Relaxed structures from a DFT study of O2 adsorbed on Si-terminated IrSi(011) (axes b < a < c)

They can include metastable forms and reference structures, such as a clean host or a free molecule. Learned potentials proposed many of the starting structures, and made any amorphous part.

A slab (Ir48O2Si48), relaxed in rev-vdW-DF2 with the first 48 atoms held:
98
Lattice="13.176 0 0 -5.5698 11.9409 0 0 0 22.5" pbc="T T F"
Si 6.923 2.416 6
Si -0.296 2.818 6
Si 2.237 5.401 6
Si 8.194 5.803 6
Si -2.449 8.386 6
Si 3.507 8.788 6
Si 6.04 11.371 6
Si -1.179 11.774 6
Ir 0.398 0.6 6.788
Ir 4.62 2.107 6.788
Ir 8.888 3.585 6.788
Ir -0.066 5.092 6.788
Ir 4.201 6.571 6.788
Ir 8.423 8.078 6.788
Ir -0.485 9.556 6.788
Ir 3.737 11.063 6.788
Ir 6.696 0.194 7.05
Ir 10.963 1.672 7.05
Ir 2.009 3.179 7.05
Ir 6.277 4.657 7.05
Ir -2.677 6.164 7.05
Ir 1.59 7.643 7.05
Ir 5.812 9.15 7.05
Ir -3.096 10.628 7.05
Si 2.703 0.961 7.837
Si 8.66 1.364 7.837
Si 11.193 3.947 7.837
Si 3.973 4.349 7.837
Si 6.506 6.932 7.837
Si -0.713 7.334 7.837
Si 1.82 9.917 7.837
Si 7.777 10.319 7.837
Si 12.434 0.724 8.916
Si 5.215 1.126 8.916
Si 7.747 3.709 8.916
Si 0.528 4.111 8.916
Si 3.061 6.694 8.916
Si 9.018 7.096 8.916
Si -1.625 9.68 8.916
Si 4.331 10.082 8.916
Ir 10.131 0.415 9.704
Ir 1.222 1.894 9.704
Ir 5.444 3.401 9.704
Ir 9.712 4.879 9.704
Ir 0.758 6.386 9.704
Ir 5.025 7.864 9.704
Ir -3.929 9.371 9.704
Ir 0.339 10.849 9.704
Ir 2.835 4.518 9.838
Ir 7.524 1.517 9.902
Ir -1.381 2.97 9.916
Ir 7.099 5.955 9.933
Ir -1.847 7.486 9.907
Ir 2.429 8.943 9.918
Ir 6.652 10.468 9.927
Ir -2.28 11.884 9.9
Si 3.513 2.28 10.558
Si -1.18 5.266 10.716
Si 2.652 11.227 10.727
Si 9.495 2.657 10.751
Si 4.824 5.6 10.808
Si 7.309 8.248 10.76
Si 0.144 8.604 10.76
Si -4.572 11.611 10.832
Si 0.108 2.132 11.923
Si 6.103 2.56 11.936
Si 8.532 5.149 11.909
Si 1.451 5.542 11.863
Si 3.93 8.106 11.902
Si -3.237 8.517 11.898
Si -0.776 11.033 11.856
Si 5.337 11.481 11.914
Ir 2.146 3.291 12.259
Ir 6.844 0.289 12.505
Ir 4.173 1.298 12.514
Ir 10.98 1.88 12.607
Ir -2.542 6.274 12.551
Ir 1.626 7.841 12.639
Ir 5.978 9.265 12.632
Ir -3.08 10.843 12.642
Ir 6.25 4.811 12.725
Ir 8.362 2.893 12.818
Ir -0.495 4.355 12.767
Ir 3.667 5.837 12.849
Ir 8.002 7.354 12.825
Ir -0.989 8.858 12.827
Ir 3.335 10.321 12.794
Ir 13.143 0.006 12.955
Si 9.097 0.653 13.387
Si 10.343 4.073 13.402
Si -0.278 6.616 13.415
Si 5.654 7.022 13.449
Si 1.003 10.038 13.412
Si 8.226 9.64 13.46
Si 2.043 1.249 13.641
Si 4.123 3.477 13.641
O 2.5 1.857 15.183
O 3.605 2.941 15.197

A slab (Ir48O2Si48), relaxed in rev-vdW-DF2 with the first 48 atoms held:
98
Lattice="13.176 0 0 -5.5698 11.9409 0 0 0 22.5" pbc="T T F"
Si 6.923 2.416 6
Si -0.296 2.818 6
Si 2.237 5.401 6
Si 8.194 5.803 6
Si -2.449 8.386 6
Si 3.507 8.788 6
Si 6.04 11.371 6
Si -1.179 11.774 6
Ir 0.398 0.6 6.788
Ir 4.62 2.107 6.788
Ir 8.888 3.585 6.788
Ir -0.066 5.092 6.788
Ir 4.201 6.571 6.788
Ir 8.423 8.078 6.788
Ir -0.485 9.556 6.788
Ir 3.737 11.063 6.788
Ir 6.696 0.194 7.05
Ir 10.963 1.672 7.05
Ir 2.009 3.179 7.05
Ir 6.277 4.657 7.05
Ir -2.677 6.164 7.05
Ir 1.59 7.643 7.05
Ir 5.812 9.15 7.05
Ir -3.096 10.628 7.05
Si 2.703 0.961 7.837
Si 8.66 1.364 7.837
Si 11.193 3.947 7.837
Si 3.973 4.349 7.837
Si 6.506 6.932 7.837
Si -0.713 7.334 7.837
Si 1.82 9.917 7.837
Si 7.777 10.319 7.837
Si 12.434 0.724 8.916
Si 5.215 1.126 8.916
Si 7.747 3.709 8.916
Si 0.528 4.111 8.916
Si 3.061 6.694 8.916
Si 9.018 7.096 8.916
Si -1.625 9.68 8.916
Si 4.331 10.082 8.916
Ir 10.131 0.415 9.704
Ir 1.222 1.894 9.704
Ir 5.444 3.401 9.704
Ir 9.712 4.879 9.704
Ir 0.758 6.386 9.704
Ir 5.025 7.864 9.704
Ir -3.929 9.371 9.704
Ir 0.339 10.849 9.704
Ir 7.526 1.501 9.909
Ir -1.384 2.965 9.897
Ir 2.832 4.492 9.904
Ir 7.114 5.96 9.911
Ir 2.437 8.953 9.889
Ir 6.637 10.456 9.909
Ir -2.26 11.927 9.904
Ir -1.824 7.51 9.977
Si 3.513 2.272 10.729
Si -1.161 5.246 10.737
Si 4.819 5.635 10.724
Si 7.302 8.241 10.74
Si 0.166 8.636 10.723
Si -4.569 11.611 10.739
Si 9.502 2.648 10.752
Si 2.634 11.221 10.759
Si 0.094 2.131 11.88
Si 6.142 2.478 11.882
Si 8.588 5.117 11.893
Si 1.394 5.495 11.925
Si 3.917 8.114 11.875
Si -3.291 8.433 11.858
Si -0.778 11.067 11.862
Si 5.252 11.456 11.891
Ir -2.53 6.204 12.537
Ir 1.605 7.838 12.478
Ir -3.097 10.793 12.538
Ir 6.838 0.249 12.563
Ir 10.963 1.847 12.594
Ir 2.164 3.26 12.553
Ir 6.279 4.825 12.577
Ir 5.957 9.241 12.595
Ir -1.084 8.746 12.721
Ir 4.192 1.32 12.778
Ir 8.364 2.876 12.81
Ir -0.486 4.308 12.759
Ir 3.669 5.859 12.76
Ir 7.983 7.311 12.803
Ir 3.32 10.29 12.833
Ir 7.488 11.836 12.814
Si 9.081 0.638 13.419
Si 1.863 1.056 13.405
Si 4.404 3.609 13.399
Si 10.355 4.045 13.437
Si 5.639 7.015 13.416
Si 8.207 9.598 13.422
Si 1.037 9.963 13.549
Si -0.33 6.586 13.731
O -0.283 9.682 14.452
O 0.174 6.544 15.205

A slab (Ir48O2Si48), relaxed in rev-vdW-DF2 with the first 48 atoms held:
98
Lattice="13.176 0 0 -5.5698 11.9409 0 0 0 22.5" pbc="T T F"
Si 6.923 2.416 6
Si -0.296 2.818 6
Si 2.237 5.401 6
Si 8.194 5.803 6
Si -2.449 8.386 6
Si 3.507 8.788 6
Si 6.04 11.371 6
Si -1.179 11.774 6
Ir 0.398 0.6 6.788
Ir 4.62 2.107 6.788
Ir 8.888 3.585 6.788
Ir -0.066 5.092 6.788
Ir 4.201 6.571 6.788
Ir 8.423 8.078 6.788
Ir -0.485 9.556 6.788
Ir 3.737 11.063 6.788
Ir 6.696 0.194 7.05
Ir 10.963 1.672 7.05
Ir 2.009 3.179 7.05
Ir 6.277 4.657 7.05
Ir -2.677 6.164 7.05
Ir 1.59 7.643 7.05
Ir 5.812 9.15 7.05
Ir -3.096 10.628 7.05
Si 2.703 0.961 7.837
Si 8.66 1.364 7.837
Si 11.193 3.947 7.837
Si 3.973 4.349 7.837
Si 6.506 6.932 7.837
Si -0.713 7.334 7.837
Si 1.82 9.917 7.837
Si 7.777 10.319 7.837
Si 12.434 0.724 8.916
Si 5.215 1.126 8.916
Si 7.747 3.709 8.916
Si 0.528 4.111 8.916
Si 3.061 6.694 8.916
Si 9.018 7.096 8.916
Si -1.625 9.68 8.916
Si 4.331 10.082 8.916
Ir 10.131 0.415 9.704
Ir 1.222 1.894 9.704
Ir 5.444 3.401 9.704
Ir 9.712 4.879 9.704
Ir 0.758 6.386 9.704
Ir 5.025 7.864 9.704
Ir -3.929 9.371 9.704
Ir 0.339 10.849 9.704
Ir -1.36 2.974 9.897
Ir 2.831 4.482 9.904
Ir 7.109 5.95 9.897
Ir -1.848 7.476 9.901
Ir 2.421 8.945 9.914
Ir 6.636 10.454 9.908
Ir -2.26 11.926 9.909
Ir 7.552 1.551 10.018
Si 3.497 2.262 10.737
Si 9.566 2.664 10.71
Si -1.164 5.252 10.721
Si 4.796 5.645 10.727
Si 7.315 8.234 10.725
Si 0.132 8.616 10.744
Si -4.555 11.601 10.731
Si 2.62 11.223 10.755
Si 0.083 2.105 11.874
Si 6.054 2.426 11.873
Si 8.584 5.064 11.865
Si 1.434 5.467 11.884
Si 3.889 8.09 11.884
Si -3.25 8.442 11.872
Si -0.787 11.071 11.89
Si 5.236 11.416 11.877
Ir 10.937 1.831 12.541
Ir 6.24 4.805 12.507
Ir -2.543 6.21 12.503
Ir 6.817 0.221 12.629
Ir 2.133 3.246 12.569
Ir 1.582 7.796 12.594
Ir 5.959 9.204 12.568
Ir -3.1 10.777 12.581
Ir 8.255 2.791 12.712
Ir 4.157 1.317 12.812
Ir -0.516 4.294 12.781
Ir 3.663 5.846 12.801
Ir 7.99 7.267 12.77
Ir -1.024 8.814 12.792
Ir 3.307 10.27 12.799
Ir 7.469 11.803 12.78
Si 9.108 0.605 13.43
Si 1.823 1.03 13.417
Si 4.371 3.609 13.414
Si -0.314 6.573 13.414
Si 5.658 6.993 13.393
Si 8.204 9.556 13.405
Si 0.951 9.971 13.43
Si 10.381 3.978 13.492
O 8.302 3.434 14.683
O 9.591 4.025 14.997

A slab (Ir48O2Si48), relaxed in rev-vdW-DF2 with the first 48 atoms held:
98
Lattice="13.176 0 0 -5.5698 11.9409 0 0 0 22.5" pbc="T T F"
Si 6.923 2.416 6
Si -0.296 2.818 6
Si 2.237 5.401 6
Si 8.194 5.803 6
Si -2.449 8.386 6
Si 3.507 8.788 6
Si 6.04 11.371 6
Si -1.179 11.774 6
Ir 0.398 0.6 6.788
Ir 4.62 2.107 6.788
Ir 8.888 3.585 6.788
Ir -0.066 5.092 6.788
Ir 4.201 6.571 6.788
Ir 8.423 8.078 6.788
Ir -0.485 9.556 6.788
Ir 3.737 11.063 6.788
Ir 6.696 0.194 7.05
Ir 10.963 1.672 7.05
Ir 2.009 3.179 7.05
Ir 6.277 4.657 7.05
Ir -2.677 6.164 7.05
Ir 1.59 7.643 7.05
Ir 5.812 9.15 7.05
Ir -3.096 10.628 7.05
Si 2.703 0.961 7.837
Si 8.66 1.364 7.837
Si 11.193 3.947 7.837
Si 3.973 4.349 7.837
Si 6.506 6.932 7.837
Si -0.713 7.334 7.837
Si 1.82 9.917 7.837
Si 7.777 10.319 7.837
Si 12.434 0.724 8.916
Si 5.215 1.126 8.916
Si 7.747 3.709 8.916
Si 0.528 4.111 8.916
Si 3.061 6.694 8.916
Si 9.018 7.096 8.916
Si -1.625 9.68 8.916
Si 4.331 10.082 8.916
Ir 10.131 0.415 9.704
Ir 1.222 1.894 9.704
Ir 5.444 3.401 9.704
Ir 9.712 4.879 9.704
Ir 0.758 6.386 9.704
Ir 5.025 7.864 9.704
Ir -3.929 9.371 9.704
Ir 0.339 10.849 9.704
Ir 7.525 1.5 9.908
Ir -1.375 2.979 9.914
Ir 2.838 4.489 9.91
Ir 7.12 5.962 9.902
Ir 2.432 8.947 9.909
Ir 6.642 10.458 9.915
Ir -2.258 11.934 9.913
Ir -1.846 7.477 9.977
Si 3.515 2.271 10.747
Si 9.516 2.646 10.746
Si 4.821 5.643 10.735
Si 0.162 8.624 10.739
Si -4.55 11.608 10.749
Si -1.18 5.264 10.755
Si 7.32 8.241 10.754
Si 2.636 11.227 10.756
Si 0.117 2.153 11.881
Si 6.152 2.504 11.878
Si 8.648 5.119 11.88
Si 1.473 5.499 11.876
Si 3.941 8.136 11.887
Si -3.217 8.499 11.868
Si -0.755 11.119 11.885
Si 5.273 11.469 11.892
Ir 6.869 0.3 12.605
Ir 10.989 1.862 12.607
Ir 2.174 3.29 12.583
Ir 6.317 4.853 12.558
Ir 1.64 7.833 12.594
Ir 5.987 9.258 12.617
Ir -3.057 10.825 12.601
Ir -2.553 6.291 12.67
Ir 4.216 1.367 12.816
Ir 8.385 2.891 12.772
Ir -0.493 4.344 12.786
Ir 3.712 5.883 12.805
Ir 8.023 7.338 12.809
Ir -0.968 8.86 12.781
Ir 3.336 10.321 12.825
Ir 7.513 11.853 12.815
Si 9.117 0.667 13.438
Si 1.88 1.081 13.418
Si 4.435 3.652 13.41
Si -0.216 6.607 13.422
Si 5.689 7.036 13.417
Si 8.239 9.62 13.423
Si 0.996 10.023 13.414
Si 10.397 4.002 13.573
O 10.139 6.129 14.699
O 10.109 4.709 15.087

A slab (Ir48O2Si48), relaxed in rev-vdW-DF2 with the first 48 atoms held:
98
Lattice="13.176 0 0 -5.5698 11.9409 0 0 0 22.5" pbc="T T F"
Si 6.923 2.416 6
Si -0.296 2.818 6
Si 2.237 5.401 6
Si 8.194 5.803 6
Si -2.449 8.386 6
Si 3.507 8.788 6
Si 6.04 11.371 6
Si -1.179 11.774 6
Ir 0.398 0.6 6.788
Ir 4.62 2.107 6.788
Ir 8.888 3.585 6.788
Ir -0.066 5.092 6.788
Ir 4.201 6.571 6.788
Ir 8.423 8.078 6.788
Ir -0.485 9.556 6.788
Ir 3.737 11.063 6.788
Ir 6.696 0.194 7.05
Ir 10.963 1.672 7.05
Ir 2.009 3.179 7.05
Ir 6.277 4.657 7.05
Ir -2.677 6.164 7.05
Ir 1.59 7.643 7.05
Ir 5.812 9.15 7.05
Ir -3.096 10.628 7.05
Si 2.703 0.961 7.837
Si 8.66 1.364 7.837
Si 11.193 3.947 7.837
Si 3.973 4.349 7.837
Si 6.506 6.932 7.837
Si -0.713 7.334 7.837
Si 1.82 9.917 7.837
Si 7.777 10.319 7.837
Si 12.434 0.724 8.916
Si 5.215 1.126 8.916
Si 7.747 3.709 8.916
Si 0.528 4.111 8.916
Si 3.061 6.694 8.916
Si 9.018 7.096 8.916
Si -1.625 9.68 8.916
Si 4.331 10.082 8.916
Ir 10.131 0.415 9.704
Ir 1.222 1.894 9.704
Ir 5.444 3.401 9.704
Ir 9.712 4.879 9.704
Ir 0.758 6.386 9.704
Ir 5.025 7.864 9.704
Ir -3.929 9.371 9.704
Ir 0.339 10.849 9.704
Ir -1.85 7.505 9.84
Ir 7.535 1.513 9.927
Ir 11.779 2.929 9.9
Ir 2.839 4.503 9.902
Ir 7.109 5.955 9.916
Ir 2.413 8.94 9.934
Ir 6.643 10.472 9.907
Ir -2.257 11.928 9.918
Si -1.174 5.266 10.559
Si 3.536 2.272 10.728
Si 7.31 8.251 10.716
Si 9.489 2.655 10.833
Si 4.809 5.642 10.752
Si 0.139 8.585 10.81
Si 2.622 11.234 10.761
Si -4.542 11.589 10.761
Si 0.108 2.079 11.856
Si 6.221 2.526 11.915
Si 8.601 5.117 11.924
Si 1.417 5.548 11.935
Si 3.845 8.134 11.91
Si -3.234 8.53 11.863
Si -0.756 11.093 11.902
Si 5.253 11.503 11.898
Ir -2.539 6.279 12.262
Ir 2.159 3.276 12.505
Ir -0.511 4.285 12.515
Ir 6.861 0.31 12.633
Ir 10.981 1.888 12.643
Ir 6.295 4.866 12.608
Ir 5.948 9.26 12.55
Ir -3.061 10.828 12.64
Ir 1.563 7.795 12.732
Ir 4.218 1.366 12.795
Ir 3.677 5.878 12.819
Ir 7.997 7.341 12.766
Ir -1.019 8.824 12.85
Ir 3.316 10.339 12.825
Ir 7.5 11.844 12.829
Ir 8.456 2.99 12.955
Si 1.887 1.084 13.413
Si 4.412 3.639 13.387
Si 5.659 7.059 13.402
Si 8.213 9.603 13.414
Si 0.968 10.009 13.449
Si 9.111 0.685 13.459
Si 10.535 4.231 13.641
Si -0.558 6.463 13.644
O -2.186 4.841 15.183
O -1.083 5.93 15.198
